Relaxed surfaces of Mn2FeB2 (Cmmm)

Miller indices refer to the conventional cell with roughly a = 2.9 Å, b = 10.4 Å, c = 2.9 Å. A slab's termination, or an adsorbate's site, needn't be the most stable one. Unless it was free, the lattice is the bulk crystal's, which may come from another functional.

A (010) slab (4 B, 2 Fe and 4 Mn atoms, net moment 15.9 μB), relaxed in r2SCAN with the first 5 atoms held:
10
Lattice="2.9053 0 0 0 2.9259 0 0 0 23.4428" pbc="T T F"
Fe 1.453 1.463 5.84
Mn 0 0 7.362
B 1.453 1.463 8.067
B 1.453 0 9.052
Mn 0 1.463 9.722
Fe 1.453 0 11.223
Mn 0 1.463 12.731
B 1.453 0 13.398
B 1.453 1.463 14.4
Mn 0 0 15.079

A (010) slab with O added as an adsorbate (20 B, 10 Fe, 20 Mn and 1 O atoms, net moment 78.4 μB), relaxed in r2SCAN with the first 25 atoms held:
51
Lattice="-5.8105 2.9259 0 -2.9053 -5.8518 0 0 0 23.4428" pbc="T T F"
Mn -5.811 -2.926 5.872
Mn -2.905 -2.926 5.872
Mn -5.811 0 5.872
Mn -2.905 0 5.872
Mn 0 0 5.872
B -4.358 -4.389 6.551
B -7.263 -1.463 6.551
B -4.358 -1.463 6.551
B -1.453 -1.463 6.551
B -4.358 1.463 6.551
B -7.263 -2.926 7.552
B -4.358 -2.926 7.552
B -1.453 -2.926 7.552
B -4.358 0 7.552
B -1.453 0 7.552
Mn -2.905 -4.389 8.223
Mn -5.811 -1.463 8.223
Mn -2.905 -1.463 8.223
Mn -5.811 1.463 8.223
Mn -2.905 1.463 8.223
Fe -7.263 -2.926 9.722
Fe -4.358 -2.926 9.722
Fe -1.453 -2.926 9.722
Fe -4.358 0 9.722
Fe -1.453 0 9.722
Mn -2.907 -4.393 11.221
Mn -5.807 -1.465 11.217
Mn -2.905 -1.465 11.214
Mn -5.817 1.465 11.223
Mn -2.91 1.464 11.221
B -7.278 -2.928 11.889
B -4.348 -2.923 11.883
B -7.259 -0.002 11.887
B -4.359 0.001 11.894
B -1.461 -0.003 11.892
B -4.36 -4.39 12.875
B -7.264 -1.462 12.876
B -4.344 -1.46 12.883
B -1.463 -1.47 12.882
B -4.363 1.463 12.887
Mn -5.815 -2.919 13.506
Mn -2.895 -2.952 13.555
Mn -5.807 0.02 13.563
Mn -2.899 -0.006 13.572
Mn -0.025 0.003 13.595
Fe -4.42 -4.272 15.083
Fe -1.599 -1.605 15.106
Fe -7.15 -1.456 15.091
Fe -4.325 1.379 15.148
Fe -4.308 -1.371 15.15
O -5.803 -2.896 15.621

A (010) slab (20 B, 10 Fe and 20 Mn atoms, net moment 77.6 μB), relaxed in r2SCAN with the first 25 atoms held:
50
Lattice="-5.8105 2.9259 0 -2.9053 -5.8518 0 0 0 23.4428" pbc="T T F"
Mn -5.811 -2.926 5.872
Mn -2.905 -2.926 5.872
Mn -5.811 0 5.872
Mn -2.905 0 5.872
Mn 0 0 5.872
B -4.358 -4.389 6.551
B -7.263 -1.463 6.551
B -4.358 -1.463 6.551
B -1.453 -1.463 6.551
B -4.358 1.463 6.551
B -7.263 -2.926 7.552
B -4.358 -2.926 7.552
B -1.453 -2.926 7.552
B -4.358 0 7.552
B -1.453 0 7.552
Mn -2.905 -4.389 8.223
Mn -5.811 -1.463 8.223
Mn -2.905 -1.463 8.223
Mn -5.811 1.463 8.223
Mn -2.905 1.463 8.223
Fe -7.263 -2.926 9.722
Fe -4.358 -2.926 9.722
Fe -1.453 -2.926 9.722
Fe -4.358 0 9.722
Fe -1.453 0 9.722
Mn -2.903 -4.393 11.23
Mn -5.808 -1.464 11.216
Mn -2.907 -1.463 11.216
Mn -5.812 1.467 11.23
Mn -2.905 1.463 11.219
B -7.265 -2.927 11.895
B -4.359 -2.923 11.887
B -7.262 -0.001 11.889
B -4.357 -0.003 11.889
B -1.45 0 11.894
B -4.365 -4.384 12.877
B -7.251 -1.46 12.88
B -4.357 -1.463 12.883
B -1.462 -1.467 12.879
B -4.351 1.459 12.881
Mn -2.91 -2.948 13.547
Mn -5.832 -2.923 13.552
Mn -5.806 0.021 13.552
Mn -2.885 -0.002 13.551
Mn -0.002 0.001 13.617
Fe -4.466 -4.211 15.084
Fe -1.64 -1.575 15.088
Fe -4.341 -1.459 15.13
Fe -7.082 -1.361 15.087
Fe -4.246 1.289 15.092
